Relaxed structures from a DFT study of F on O's site next to a vacancy of O in ZnO (P63mc)

They can include metastable forms, forms that only their symmetry keeps from distorting, and reference structures, such as a clean host or a free molecule. Many lattices were held, and may come from another functional. Learned potentials proposed many of the starting structures, and made any amorphous part.

A supercell with the defect (1 F, 68 O and 70 Zn atoms, charge +1), relaxed in r2SCAN:
139
Lattice="0 11.2078 -5.2115 8.0885 -8.4059 -5.2115 -8.0885 -8.4059 -5.2115" pbc="T T T"
O 0.016 -9.348 -13.67
O 0.007 -3.732 -13.661
Zn -0.004 -7.483 -13.023
Zn -1.618 -4.676 -13.015
Zn 1.611 -4.672 -13.009
Zn -3.233 -1.869 -13.04
Zn 3.229 -1.851 -12.998
Zn -0.002 -1.846 -13.014
O 0.007 -13.062 -11.064
O -1.618 -10.258 -11.056
O 1.62 -10.275 -11.065
O -3.228 -1.879 -11.058
O -4.841 0.938 -11.061
O -1.618 0.932 -11.052
O 1.617 0.926 -11.054
O 4.851 0.931 -11.057
O -0.002 -7.47 -11.05
O 3.233 -7.466 -11.048
O -3.257 -7.45 -11.025
O -1.611 -4.67 -11.045
O 1.614 -4.669 -11.045
O 0.003 -1.868 -11.044
O 3.231 -1.87 -11.033
Zn -0.142 -14.854 -10.379
Zn -1.624 -12.115 -10.427
Zn 1.634 -12.132 -10.437
Zn 0.009 -9.342 -10.422
Zn -1.612 -6.536 -10.416
Zn 1.615 -6.537 -10.412
Zn -3.231 -3.739 -10.423
Zn 0.002 -3.731 -10.408
Zn 3.231 -3.739 -10.405
Zn -4.839 -0.95 -10.43
Zn -1.617 -0.934 -10.418
Zn 1.615 -0.93 -10.401
Zn 4.85 -0.932 -10.414
Zn -6.468 1.709 -10.381
Zn -3.219 1.876 -10.432
Zn 0.005 1.861 -10.419
Zn 3.23 1.863 -10.427
Zn 6.458 1.858 -10.42
O 1.62 -12.147 -8.462
O -6.428 -3.779 -8.452
O -4.855 -0.93 -8.456
O -6.469 1.876 -8.451
O -3.236 1.875 -8.455
O -1.627 4.676 -8.466
O -1.618 -12.123 -8.448
O -3.251 -9.278 -8.442
O -0.003 -9.339 -8.449
O 3.234 -9.341 -8.45
O -1.695 -6.557 -8.435
O 1.599 -6.545 -8.436
O 4.882 -6.548 -8.435
O -3.292 -3.8 -8.44
O -0.014 -3.744 -8.433
O 3.236 -3.744 -8.43
O 6.484 -3.741 -8.449
O -1.638 -0.954 -8.439
O 1.614 -0.932 -8.421
O 4.857 -0.928 -8.435
O 0.003 1.861 -8.435
O 3.235 1.868 -8.446
O 6.474 1.865 -8.442
O -4.858 4.668 -8.427
O 1.618 4.673 -8.444
O 4.859 4.665 -8.45
Zn -3.417 -7.378 -7.897
Zn -4.871 -4.878 -7.904
Zn -4.844 -10.261 -7.832
Zn 1.616 -10.275 -7.821
Zn 4.853 -10.275 -7.824
Zn -1.636 -10.243 -7.82
Zn -0.039 -7.471 -7.824
Zn 3.237 -7.472 -7.827
Zn -1.632 -4.681 -7.82
Zn 1.611 -4.676 -7.807
Zn 4.862 -4.675 -7.817
Zn -6.456 -1.897 -7.83
Zn -3.26 -1.909 -7.83
Zn -0.01 -1.871 -7.809
Zn 3.239 -1.871 -7.812
Zn 6.478 -1.867 -7.823
Zn -4.841 0.93 -7.807
Zn -1.62 0.923 -7.824
Zn 1.629 0.938 -7.795
Zn 4.846 0.941 -7.805
Zn -3.218 3.73 -7.794
Zn -0.006 3.74 -7.829
Zn 3.232 3.734 -7.819
Zn 1.62 6.544 -7.831
Zn -1.619 6.554 -7.843
O -3.265 -7.471 -5.899
O 6.479 -7.483 -5.855
O -4.867 -4.696 -5.908
O -3.243 -1.868 -5.853
O -1.628 6.541 -5.858
O -0.004 9.347 -5.856
F -6.46 -7.46 -5.835
O -0.007 -7.481 -5.843
O 3.231 -7.477 -5.845
O -1.627 -4.673 -5.84
O 1.614 -4.673 -5.829
O 4.865 -4.676 -5.836
O 0.003 -1.865 -5.828
O 3.24 -1.871 -5.829
O -1.614 0.938 -5.838
O 1.649 0.953 -5.793
O -3.24 3.736 -5.828
O -0.003 3.742 -5.844
O 3.239 3.711 -5.825
O 1.622 6.542 -5.846
Zn -1.619 -6.548 -5.236
Zn 1.612 -6.545 -5.217
Zn 4.838 -6.548 -5.223
Zn -3.248 -3.729 -5.24
Zn -0.006 -3.741 -5.209
Zn 3.239 -3.746 -5.215
Zn -4.855 -0.932 -5.213
Zn -1.626 -0.936 -5.221
Zn 1.621 -0.944 -5.217
Zn 4.854 -0.929 -5.212
Zn -3.236 1.867 -5.204
Zn -0.009 1.88 -5.218
Zn -1.621 4.679 -5.22
Zn 1.618 4.675 -5.226
Zn -0.011 7.456 -5.227
Zn -4.71 -6.452 -5.129
Zn 3.254 1.885 -5.114
O -3.252 -3.74 -3.258
O 0.009 -3.702 -3.229
O 3.24 -3.72 -3.233
O -1.614 -0.935 -3.243
O 1.655 -0.83 -3.21
O 0.103 1.848 -3.212
Zn 1.903 1.102 -2.926
Zn 0.032 -1.819 -2.631
Zn -1.565 0.929 -2.63
Zn 0.013 3.738 -2.625
